Relaxed point defects in Zn2STe (R3m)

Each is one defect in a periodic cell, named by the atoms that it adds and removes. Nearby atoms may have rearranged, and its site needn't be the most stable one. Unless it was free, the lattice is the bulk crystal's, which may come from another functional.

Zn in place of one S atom (S11Te12Zn25, charge -2), loosely relaxed in r2SCAN:
48
Lattice="-8.1522 2.3533 -6.6583 -2.038 -8.2367 -6.6583 -10.1902 1.1767 6.6583" pbc="T T T"
Zn -10.22 -3.617 -10.858
Zn -10.402 -6.079 -10.495
Te -10.173 -3.533 -7.875
Te -14.192 -3.524 -7.725
Te -6.131 -3.546 -7.746
Te -3.902 -7.157 -7.548
Te -8.145 0.209 -7.537
Zn -4.139 -4.762 -6.688
Zn -16.197 -4.712 -6.66
Zn -12.141 -4.716 -6.686
Zn -8.201 -4.732 -6.738
Zn -10.142 -1.214 -6.699
Zn -6.203 -1.215 -6.696
Zn -19.872 -4.364 -6.021
S -8.172 -4.727 -4.396
S -4.17 -4.663 -4.367
S -6.125 -1.294 -4.373
S -16.139 -4.694 -4.341
S -12.222 -4.746 -4.337
S -10.283 -1.318 -4.35
S -14.261 -1.174 -4.329
S -18.252 -1.058 -4.331
S -12.394 2.345 -4.349
Zn -6.143 1.189 -4.245
Zn -10.186 -5.876 -3.723
Zn -6.14 -5.899 -3.72
Zn -12.248 -2.428 -3.668
Zn -8.186 -2.376 -3.722
Zn -4.169 -2.406 -3.657
Zn -16.291 -2.345 -3.719
Zn -14.339 1.195 -3.661
Zn -14.229 -5.917 -3.551
Zn -10.391 1.068 -3.633
Te -6.118 1.196 -1.214
Te -10.035 -5.794 -1.078
Te -8.106 -2.291 -1.071
Te -12.253 -2.369 -1.002
Te -4.065 -2.353 -1.013
Te -14.293 1.154 -1.003
Te -10.312 1.108 -0.893
Zn -6.111 -3.527 -0.003
Zn -10.133 -3.439 0.009
Zn -4.096 0.049 -0.045
Zn -8.117 0.075 -0.023
Zn -12.311 -0.048 0.158
S -8.182 0.026 2.327
S -12.281 -0.045 2.455
Zn -10.188 -1.149 3.121

Zn in place of one S atom (S11Te12Zn25, charge -4), relaxed in r2SCAN:
48
Lattice="-8.1522 2.3533 -6.6583 -2.038 -8.2367 -6.6583 -10.1902 1.1767 6.6583" pbc="T T T"
Zn -10.23 -5.909 -12.211
Zn -10.166 -3.737 -10.9
Zn -10.221 -5.904 -9.732
Te -6.123 -3.542 -7.767
Te -10.187 -3.438 -7.757
Te -3.907 -7.183 -7.67
Te -14.219 -3.527 -7.73
Te -8.165 0.198 -7.669
Zn -8.216 -4.753 -6.765
Zn -16.338 -4.633 -6.754
Zn -4.132 -4.814 -6.716
Zn -12.145 -4.735 -6.686
Zn -6.222 -1.178 -6.719
Zn -10.095 -1.166 -6.596
S -8.144 -4.703 -4.409
S -4.155 -4.67 -4.386
S -16.181 -4.639 -4.433
S -6.125 -1.26 -4.387
S -18.216 -1.11 -4.432
S -12.23 -4.74 -4.343
S -10.224 -1.308 -4.278
S -14.221 -1.158 -4.342
S -12.357 2.391 -4.276
Zn -10.052 1.256 -4.224
Zn -6.276 1.307 -4.24
Zn -16.275 -2.345 -3.762
Zn -6.131 -5.857 -3.737
Zn -12.208 -2.432 -3.665
Zn -8.141 -2.38 -3.735
Zn -4.167 -2.402 -3.692
Zn -14.321 1.224 -3.672
Zn -14.317 -5.858 -3.601
Zn -10.149 -5.86 -3.648
Te -10.324 -5.963 -1.064
Te -8.123 -2.323 -1.072
Te -6.026 1.121 -1.097
Te -12.249 -2.358 -1.003
Te -4.034 -2.334 -1.009
Te -10.255 1.133 -1.017
Te -14.278 1.164 -1.007
Zn -10.148 -3.597 -0.096
Zn -6.087 -3.519 -0.02
Zn -8.13 0.075 -0.028
Zn -12.233 -0.002 0.122
Zn -4.015 0.068 0.064
S -8.178 0.013 2.314
S -12.292 -0.042 2.417
Zn -10.184 -1.24 3.058

Zn in place of one S atom (S11Te12Zn25, charge -1, atomic moments summing to 0.5 μB), relaxed in r2SCAN:
48
Lattice="-8.1522 2.3533 -6.6583 -2.038 -8.2367 -6.6583 -10.1902 1.1767 6.6583" pbc="T T T"
Zn -10.183 -3.603 -10.835
Te -10.166 -3.577 -7.959
Te -4.115 -7.017 -7.712
Te -14.26 -3.534 -7.717
Te -6.185 -3.441 -7.727
Te -8.181 0.331 -7.467
Zn -10.1 -1.248 -6.76
Zn -12.167 -4.679 -6.741
Zn -8.198 -4.706 -6.724
Zn -4.184 -4.648 -6.69
Zn -14.258 -1.185 -6.665
Zn -16.287 -4.719 -6.644
Zn -6.222 -1.098 -6.647
S -12.214 -4.755 -4.389
S -8.173 -4.729 -4.383
S -4.154 -4.684 -4.374
S -10.251 -1.391 -4.401
S -16.232 -4.728 -4.328
S -6.075 -1.304 -4.326
S -14.267 -1.197 -4.335
S -18.271 -1.05 -4.316
S -12.282 2.29 -4.28
Zn -8.162 2.007 -4.087
Zn -14.235 -5.916 -3.708
Zn -10.182 -5.883 -3.691
Zn -6.136 -5.904 -3.712
Zn -12.261 -2.446 -3.69
Zn -8.152 -2.403 -3.69
Zn -4.098 -2.42 -3.669
Zn -16.312 -2.344 -3.702
Zn -10.304 0.921 -3.685
Zn -5.998 1.01 -3.69
Zn -14.303 1.165 -3.649
Te -8.106 -2.298 -1.054
Te -10.122 -5.812 -1.041
Te -12.244 -2.381 -1.03
Te -4.042 -2.389 -1.02
Te -10.222 1.143 -0.995
Te -6.051 1.141 -0.994
Te -14.277 1.154 -0.995
Zn -10.13 -3.441 0.019
Zn -8.135 0.044 0.03
Zn -4.043 -0.056 0.068
Zn -12.242 -0.04 0.059
Zn -12.217 -6.297 0.384
S -12.231 -0.039 2.379
S -8.157 0.012 2.364
Zn -10.176 -1.114 3.161

Zn in place of one S atom (S11Te12Zn25, charge -3, atomic moments summing to 0.6 μB), relaxed in r2SCAN:
48
Lattice="-8.1522 2.3533 -6.6583 -2.038 -8.2367 -6.6583 -10.1902 1.1767 6.6583" pbc="T T T"
Zn -10.21 -5.903 -12.295
Zn -10.152 -3.648 -10.9
Zn -10.203 -5.893 -9.916
Te -10.197 -3.514 -7.794
Te -6.136 -3.544 -7.752
Te -14.218 -3.53 -7.721
Te -3.929 -7.171 -7.61
Te -8.175 0.182 -7.616
Zn -4.13 -4.775 -6.706
Zn -12.167 -4.746 -6.667
Zn -8.211 -4.74 -6.713
Zn -16.308 -4.646 -6.708
Zn -10.133 -1.211 -6.666
Zn -6.204 -1.19 -6.711
S -16.149 -4.665 -4.384
S -8.151 -4.721 -4.37
S -4.144 -4.662 -4.38
S -6.104 -1.272 -4.384
S -18.226 -1.061 -4.384
S -12.207 -4.748 -4.327
S -10.235 -1.322 -4.336
S -14.238 -1.164 -4.341
S -12.37 2.373 -4.333
Zn -10.111 1.212 -4.16
Zn -6.199 1.253 -4.246
Zn -6.119 -5.886 -3.726
Zn -12.223 -2.422 -3.675
Zn -8.144 -2.381 -3.73
Zn -4.136 -2.397 -3.694
Zn -16.286 -2.345 -3.742
Zn -14.32 1.209 -3.672
Zn -14.251 -5.879 -3.59
Zn -10.15 -5.871 -3.6
Te -8.133 -2.321 -1.065
Te -10.237 1.147 -1.06
Te -6.102 1.163 -1.138
Te -10.304 -5.953 -0.987
Te -12.244 -2.358 -1.012
Te -4.049 -2.337 -1.023
Te -14.28 1.171 -1.01
Zn -10.153 -3.567 -0.05
Zn -6.1 -3.521 -0.018
Zn -8.151 0.064 -0.012
Zn -4.082 0.064 -0.004
Zn -12.224 0.005 0.074
S -8.176 0.028 2.327
S -12.259 -0.015 2.389
Zn -10.184 -1.161 3.063

Zn in place of one Te atom (S12Te11Zn25, charge -2), loosely relaxed in r2SCAN:
48
Lattice="-8.1522 2.3533 -6.6583 -2.038 -8.2367 -6.6583 -10.1902 1.1767 6.6583" pbc="T T T"
S -10.13 -5.85 -10.856
Zn -10.182 -3.477 -10.298
Te -6.166 -3.555 -7.783
Te -14.59 -3.628 -7.748
Te -10.281 -3.417 -7.677
Te -3.776 -7.127 -7.627
Te -8.045 0.307 -7.623
Zn -8.247 -4.764 -6.847
Zn -12.424 -4.622 -6.762
Zn -10.067 -1.021 -6.718
Zn -16.949 -4.892 -6.549
Zn -19.497 -4.165 -6.339
S -12.281 -4.653 -4.451
S -8.076 -4.664 -4.546
S -4.073 -4.697 -4.386
S -14.278 -1.193 -4.437
S -6.103 -1.18 -4.382
S -10.174 -1.147 -4.386
S -12.194 2.347 -4.382
S -16.269 -4.746 -4.268
S -18.358 -1.122 -4.274
Zn -6.14 -5.852 -3.73
Zn -10.137 -5.835 -3.714
Zn -16.319 -2.354 -3.747
Zn -12.255 -2.362 -3.724
Zn -8.134 -2.392 -3.731
Zn -4.061 -2.345 -3.73
Zn -14.286 1.147 -3.728
Zn -10.186 1.175 -3.694
Zn -14.221 -5.846 -3.603
Zn -6.07 1.155 -3.635
Zn -9.926 -5.767 -1.433
Te -8.395 -2.607 -1.095
Te -4.105 -2.377 -1.08
Te -12.27 -2.29 -1.074
Te -14.231 1.105 -1.079
Te -10.127 1.208 -1.053
Te -6.075 1.033 -1.011
Zn -14.314 -3.555 -0.093
Zn -6.206 -3.59 -0.129
Zn -8.182 -0.235 -0.095
Zn -16.346 -0.025 -0.09
Zn -3.896 0.012 -0.058
Zn -12.177 0.031 0.005
Zn -10.671 -4.012 0.093
S -8.131 -0.074 2.212
S -12.201 0.01 2.328
Zn -10.126 -1.159 3.061

Zn in place of one Te atom (S12Te11Zn25, charge -1, atomic moments summing to 0.5 μB), loosely relaxed in r2SCAN:
48
Lattice="-8.1522 2.3533 -6.6583 -2.038 -8.2367 -6.6583 -10.1902 1.1767 6.6583" pbc="T T T"
S -10.133 -5.852 -10.897
Zn -10.208 -3.504 -10.28
Te -6.154 -3.552 -7.756
Te -3.792 -7.103 -7.653
Te -14.567 -3.578 -7.741
Te -10.285 -3.426 -7.67
Te -8.033 0.288 -7.645
Zn -8.246 -4.761 -6.846
Zn -12.422 -4.651 -6.756
Zn -10.077 -1.024 -6.701
Zn -16.774 -4.757 -6.533
Zn -19.63 -4.243 -6.445
S -12.294 -4.667 -4.451
S -8.092 -4.679 -4.545
S -4.085 -4.704 -4.368
S -14.265 -1.18 -4.397
S -10.174 -1.157 -4.373
S -6.124 -1.18 -4.371
S -12.203 2.352 -4.368
S -16.292 -4.735 -4.254
S -18.361 -1.159 -4.256
Zn -10.162 -5.871 -3.761
Zn -8.147 -2.412 -3.751
Zn -6.155 -5.854 -3.75
Zn -12.24 -2.372 -3.719
Zn -16.295 -2.349 -3.708
Zn -4.084 -2.349 -3.735
Zn -14.292 1.172 -3.718
Zn -10.184 1.176 -3.701
Zn -14.22 -5.882 -3.647
Zn -6.098 1.151 -3.622
Zn -9.933 -5.76 -1.482
Te -8.362 -2.608 -1.086
Te -12.231 -2.359 -1.053
Te -4.091 -2.369 -1.078
Te -14.264 1.173 -1.054
Te -10.152 1.193 -1.067
Te -6.078 1.042 -1.009
Zn -14.312 -3.552 -0.065
Zn -6.17 -3.553 -0.079
Zn -8.197 -0.211 -0.099
Zn -16.343 -0.024 -0.07
Zn -12.207 0.007 -0.023
Zn -3.905 0.007 -0.039
Zn -10.495 -3.954 0.126
S -8.15 -0.08 2.204
S -12.219 -0.006 2.308
Zn -10.153 -1.151 3.018

One Zn vacancy (S24Te24Zn47, charge -2), relaxed in r2SCAN:
95
Lattice="4.0761 -11.7667 -6.6583 8.1522 -9.4133 6.6583 -10.1902 -10.59 0" pbc="T T T"
S -2.066 -22.364 -4.364
S -4.086 -18.83 -4.353
S -0.017 -18.815 -4.381
S -2.035 -15.306 -4.375
S 2.018 -15.284 -4.377
S 6.115 -15.302 -4.357
S 0.008 -11.802 -4.377
S 4.068 -11.773 -4.354
Zn -4.095 -23.545 -3.666
Zn -0.024 -23.53 -3.704
Zn -6.123 -20.014 -3.673
Zn -2.038 -20.003 -3.717
Zn 2.011 -19.999 -3.722
Zn -4.069 -16.472 -3.698
Zn 0.002 -16.462 -3.702
Zn 4.043 -16.469 -3.734
Zn -2.011 -12.965 -3.703
Zn 2.03 -12.955 -3.667
Zn -0.007 -9.453 -3.733
Te 2.028 -27.082 -1.059
Te 4.085 -23.566 -1.059
Te -0.007 -23.547 -1.056
Te -2.023 -19.998 -1.092
Te 2.061 -20.025 -1.086
Te 6.145 -20.021 -1.079
Te 10.16 -20.018 -1.061
Te -4.076 -16.497 -1.054
Te 0.022 -16.468 -1.059
Te 4.085 -16.488 -1.102
Te 8.144 -16.475 -1.055
Te -6.12 -12.957 -1.06
Te -2.031 -12.954 -1.054
Te -4.098 -9.41 -1.078
Te -0.015 -9.417 -1.1
Te -2.033 -5.857 -1.077
Te 2.034 -5.901 -1.061
Te 2.069 -12.93 -1.022
Te 6.098 -12.933 -1.024
Te 4.076 -9.439 -1.029
Zn 6.24 -24.645 -0.06
Zn 8.147 -21.34 -0.062
Zn -4.077 -7.033 -0.055
Zn -2.169 -3.46 -0.058
Zn 4.079 -28.238 -0.02
Zn 2.048 -24.722 -0.027
Zn -4.041 -21.16 0.036
Zn 0.012 -21.18 -0.044
Zn 4.111 -21.204 -0.049
Zn -2.013 -17.653 -0.022
Zn 2.065 -17.671 -0.043
Zn 6.103 -17.681 -0.04
Zn 10.176 -17.677 -0.022
Zn 4.082 -14.168 0.042
Zn -4.078 -14.134 -0.016
Zn 0.028 -14.11 0.007
Zn 8.134 -14.123 0.009
Zn -6.136 -10.595 -0.033
Zn -2.053 -10.585 -0.04
Zn 2.002 -10.568 0.044
Zn -0.031 -7.069 -0.043
Zn 4.069 -7.079 0.002
Zn 2.016 -3.538 -0.024
S 2.038 -24.723 2.301
S 0.066 -21.194 2.281
S 4.102 -21.211 2.287
S 2.033 -17.72 2.281
S 6.12 -17.72 2.28
S 10.188 -17.658 2.304
S -1.988 -17.605 2.296
S 4.073 -14.324 2.294
S -4.084 -14.124 2.307
S 0.021 -14.107 2.32
S 8.139 -14.126 2.321
S -2.109 -10.579 2.284
S 1.856 -10.493 2.295
S 6.305 -10.49 2.288
S 4.072 -7.082 2.317
S -0.059 -7.027 2.276
Zn -0.034 -25.882 2.95
Zn 2.071 -22.365 2.947
Zn -2.02 -22.29 2.942
Zn -3.999 -18.859 2.935
Zn 0.01 -18.852 2.942
Zn 4.08 -18.861 2.939
Zn 2.108 -15.359 2.941
Zn 6.039 -15.362 2.934
Zn -0.014 -11.689 2.939
Zn 1.945 -8.269 2.927
Zn -6.121 -15.343 2.958
Zn -1.995 -15.269 2.951
Te 4.073 -11.779 5.342
Te -0.021 -18.829 5.592
Te 2.017 -15.282 5.598
Te 8.133 -11.789 5.6
Zn 8.126 -9.429 6.63
